Relaxed structures: Fm-3m NbN(100) on Pm-3m SrTiO3(100)

8 cells of NbN(100) on 5 of SrTiO3(100), with [010] along [012]; the film is strained by −0.9% and −0.9% in the plane and +0.6% along its normal. The learned potential PET-MAD placed the film on the substrate, for up to three pairs of terminations. DFT then relaxed up to 6 Å on each side of the interface, with the rest of the substrate held and the rest of the film rigid, and the same atoms of each slab alone.

The strained slab of Fm-3m NbN(100) alone (48 N and 48 Nb atoms), relaxed in r2SCAN+rVV10:
96
Lattice="3.902 7.804 0 -7.804 3.902 0 0 0 25.6" pbc="T T F"
N 0.296 1.975 7.063
N -3.606 3.926 7.064
N -0.689 4.883 7.064
N 2.247 5.877 7.064
N -4.591 6.834 7.064
N -1.655 7.828 7.064
N 1.262 8.785 7.064
N -2.64 10.736 7.064
Nb -1.673 2.918 7.431
Nb 1.278 3.942 7.431
Nb -5.576 4.869 7.431
Nb -2.624 5.893 7.431
Nb 0.278 6.82 7.431
Nb 3.228 7.844 7.431
Nb -3.624 8.771 7.431
Nb -0.673 9.795 7.431
Nb 0.251 1.881 9.38
Nb -3.651 3.832 9.381
Nb -0.64 4.975 9.381
Nb 2.202 5.783 9.38
Nb -4.542 6.926 9.381
Nb -1.7 7.734 9.38
Nb 1.311 8.877 9.381
Nb -2.591 10.828 9.381
N -1.616 3.024 9.528
N 1.227 3.832 9.528
N -5.518 4.975 9.528
N -2.675 5.783 9.528
N 0.335 6.926 9.528
N 3.178 7.734 9.528
N -3.567 8.877 9.528
N -0.724 9.685 9.528
N 0.248 1.866 11.63
N -3.654 3.818 11.63
N -0.62 4.982 11.63
N 2.199 5.768 11.63
N -4.522 6.933 11.63
N -1.703 7.72 11.63
N 1.331 8.884 11.629
N -2.572 10.835 11.63
Nb -1.601 3.045 11.767
Nb 1.23 3.803 11.765
Nb -5.504 4.996 11.767
Nb -2.671 5.755 11.765
Nb 0.35 6.947 11.767
Nb 3.181 7.705 11.765
Nb -3.553 8.898 11.767
Nb -0.721 9.657 11.765
Nb 0.31 1.955 13.897
N -1.641 2.93 13.897
Nb -3.592 3.906 13.897
N 1.285 3.906 13.897
N -5.543 4.881 13.897
Nb -0.666 4.881 13.897
N -2.617 5.857 13.897
Nb 2.261 5.857 13.897
Nb -4.568 6.832 13.897
N 0.31 6.832 13.897
Nb -1.641 7.808 13.897
N 3.236 7.808 13.897
N -3.592 8.783 13.897
Nb 1.285 8.783 13.897
N -0.666 9.759 13.897
Nb -2.617 10.734 13.897
N 0.309 1.952 16.067
N -3.593 3.903 16.067
N -0.667 4.878 16.067
N 2.26 5.854 16.067
N -4.569 6.829 16.067
N -1.642 7.805 16.067
N 1.284 8.78 16.067
N -2.617 10.731 16.067
Nb -1.641 2.928 16.268
Nb 1.286 3.903 16.268
Nb -5.543 4.879 16.268
Nb -2.616 5.854 16.268
Nb 0.31 6.83 16.268
Nb 3.237 7.805 16.268
Nb -3.592 8.781 16.268
Nb -0.666 9.756 16.268
Nb 0.321 1.95 18.194
Nb -3.581 3.901 18.194
Nb -0.654 4.877 18.194
Nb 2.272 5.852 18.194
Nb -4.556 6.828 18.194
Nb -1.63 7.803 18.194
Nb 1.296 8.779 18.194
Nb -2.606 10.73 18.194
N -1.629 2.926 18.476
N 1.298 3.902 18.476
N -5.531 4.877 18.476
N -2.604 5.853 18.476
N 0.322 6.828 18.476
N 3.249 7.804 18.476
N -3.58 8.779 18.476
N -0.653 9.755 18.476

The interface (48 N, 48 Nb, 75 O, 25 Sr and 25 Ti atoms), relaxed in r2SCAN+rVV10:
221
Lattice="3.902 7.804 0 -7.804 3.902 0 0 0 44.8" pbc="T T F"
O -3.856 1.979 6.813
O 0.046 1.979 6.813
O -5.815 3.936 6.807
O -1.913 3.936 6.807
O -3.856 5.881 6.813
O 0.046 5.881 6.813
O -5.815 7.838 6.807
O -1.913 7.838 6.807
O 1.989 7.838 6.807
O -3.856 9.783 6.813
Ti -2.012 1.905 6.901
Ti -5.914 5.807 6.901
Ti -2.012 5.807 6.901
Ti 1.89 5.807 6.901
Ti -2.012 9.709 6.901
Sr -3.937 3.886 8.641
Sr -0.035 3.886 8.641
Sr -3.937 7.788 8.641
Sr -0.035 7.788 8.641
Sr 3.867 7.788 8.641
O -1.932 1.957 8.741
O -5.834 5.859 8.741
O -1.932 5.859 8.741
O 1.97 5.859 8.741
O -1.932 9.761 8.741
Ti -1.994 1.948 10.709
O -3.88 1.952 10.692
O 0.022 1.952 10.692
O -5.825 3.902 10.692
O -1.923 3.902 10.692
Ti -5.896 5.85 10.709
Ti -1.994 5.85 10.709
Ti 1.908 5.85 10.709
O -3.88 5.854 10.692
O 0.022 5.854 10.692
O -5.825 7.804 10.692
O -1.923 7.804 10.692
O 1.979 7.804 10.692
O -3.88 9.755 10.692
Ti -1.994 9.752 10.709
Sr 0 0 12.631
O -1.951 1.951 12.631
Sr -3.902 3.902 12.631
Sr 0 3.902 12.631
O -5.853 5.853 12.631
O -1.951 5.853 12.631
O 1.951 5.853 12.631
Sr -3.902 7.804 12.631
Sr 0 7.804 12.631
O -1.951 9.755 12.631
O -3.902 1.951 14.582
Ti -1.951 1.951 14.582
O 0 1.951 14.582
O -5.853 3.902 14.582
O -1.951 3.902 14.582
O 1.951 3.902 14.582
Ti -5.853 5.853 14.582
O -3.902 5.853 14.582
Ti -1.951 5.853 14.582
O 0 5.853 14.582
Ti 1.951 5.853 14.582
O -1.951 7.804 14.582
O 1.951 7.804 14.582
O -3.902 9.755 14.582
Ti -1.951 9.755 14.582
Sr 0 0 16.533
O -1.951 1.951 16.533
Sr -3.902 3.902 16.533
Sr 0 3.902 16.533
O -5.853 5.853 16.533
O -1.951 5.853 16.533
O 1.951 5.853 16.533
Sr -3.902 7.804 16.533
Sr 0 7.804 16.533
O -1.951 9.755 16.533
O -3.902 1.951 18.484
Ti -1.951 1.951 18.484
O 0 1.951 18.484
O -5.853 3.902 18.484
O -1.951 3.902 18.484
O 1.951 3.902 18.484
Ti -5.853 5.853 18.484
O -3.902 5.853 18.484
Ti -1.951 5.853 18.484
O 0 5.853 18.484
Ti 1.951 5.853 18.484
O -1.951 7.804 18.484
O 1.951 7.804 18.484
O -3.902 9.755 18.484
Ti -1.951 9.755 18.484
O -1.959 1.903 20.445
Sr -7.786 3.906 20.384
Sr -3.905 3.892 20.387
Sr -0.013 3.89 20.373
O -5.806 5.85 20.443
O -1.989 5.849 20.435
O 1.944 5.902 20.439
Sr -3.884 7.807 20.384
Sr -0.017 7.822 20.383
O -1.947 9.76 20.437
O 0.042 1.922 22.303
O -1.973 3.865 22.299
O 1.97 3.941 22.301
O -0.027 5.868 22.296
Ti 1.931 5.876 22.343
Ti -1.929 1.932 22.422
Ti -1.969 5.834 22.394
Ti -5.828 5.872 22.403
O -3.894 5.855 22.422
O -1.982 7.773 22.415
O 1.934 7.8 22.438
O -3.95 9.803 22.395
O -5.806 3.936 22.451
O 0.023 9.726 22.48
Ti -1.947 9.763 22.468
Sr 0.021 3.903 24.001
Sr 0.026 0.089 24.11
Sr -3.772 3.894 24.121
Sr -0.065 7.667 24.099
Sr -4.011 7.881 24.092
O -2.075 9.733 24.277
O -1.652 1.971 24.392
O -1.901 5.585 24.394
O -5.827 6.137 24.414
O 1.665 5.833 24.475
N 0.112 3.898 26.491
N -6.843 4.74 26.623
N -0.716 6.943 26.6
N -4.661 8.623 26.631
N -2.915 3.07 26.656
Nb 1.312 5.795 26.67
Nb -5.841 6.588 26.737
N 2.112 7.786 26.702
Nb -1.069 2.01 26.771
Nb -1.753 5.078 26.767
N -3.801 5.847 26.77
N -1.788 9.733 26.92
Nb -4.843 3.889 27.118
Nb -2.728 7.835 27.074
Nb 0.171 8.852 27.089
Nb -3.732 10.611 27.094
Nb 0.112 3.91 28.689
Nb -2.76 2.861 28.916
Nb -6.661 4.925 28.899
Nb -0.854 6.722 28.851
Nb 2.013 7.828 28.928
Nb -4.775 8.815 28.9
N -0.797 1.948 29.016
N -1.86 4.82 29.019
Nb -3.859 5.814 29.009
N 1.096 5.843 28.996
N -5.744 6.895 28.981
N -2.828 7.731 29.108
N 0.027 8.73 29.138
N -3.828 10.829 29.131
N -4.726 3.806 29.157
Nb -1.919 9.724 29.16
N 0.227 3.855 31.087
N -0.932 6.867 31.147
N -2.842 2.938 31.2
N -6.826 4.82 31.171
N -3.595 5.944 31.227
Nb -5.663 6.677 31.248
N 2.102 7.787 31.207
N -4.889 8.718 31.174
Nb -0.84 2.055 31.304
Nb -4.793 4.13 31.291
Nb -1.72 4.852 31.3
Nb 0.986 5.826 31.282
Nb -2.829 7.977 31.266
Nb 0.139 8.725 31.315
N -1.694 9.881 31.303
Nb -3.758 10.574 31.274
N -0.871 1.951 33.432
Nb -2.822 2.927 33.432
N -4.773 3.902 33.432
Nb 0.105 3.902 33.432
Nb -6.724 4.878 33.432
N -1.846 4.878 33.432
Nb -3.797 5.853 33.432
N 1.08 5.853 33.432
N -5.748 6.829 33.432
Nb -0.871 6.829 33.432
N -2.822 7.804 33.432
Nb 2.056 7.804 33.432
Nb -4.773 8.78 33.432
N 0.105 8.78 33.432
Nb -1.846 9.755 33.432
N -3.797 10.731 33.432
N -2.822 2.924 35.601
N 0.104 3.899 35.601
N -6.724 4.875 35.601
N -3.798 5.85 35.601
N -0.872 6.826 35.601
N 2.055 7.801 35.601
N -4.774 8.777 35.601
N -1.847 9.752 35.601
Nb -0.871 1.949 35.803
Nb -4.772 3.899 35.803
Nb -1.846 4.875 35.803
Nb 1.08 5.85 35.803
Nb -5.748 6.826 35.803
Nb -2.821 7.801 35.803
Nb 0.105 8.777 35.803
Nb -3.797 10.728 35.803
Nb -2.811 2.922 37.728
Nb 0.116 3.897 37.728
Nb -6.713 4.873 37.728
Nb -3.786 5.848 37.728
Nb -0.86 6.824 37.728
Nb 2.067 7.799 37.728
Nb -4.762 8.775 37.728
Nb -1.835 9.75 37.728
N -0.858 1.947 38.011
N -4.76 3.898 38.011
N -1.834 4.873 38.011
N 1.093 5.849 38.011
N -5.736 6.824 38.011
N -2.809 7.8 38.011
N 0.117 8.775 38.011
N -3.785 10.726 38.011
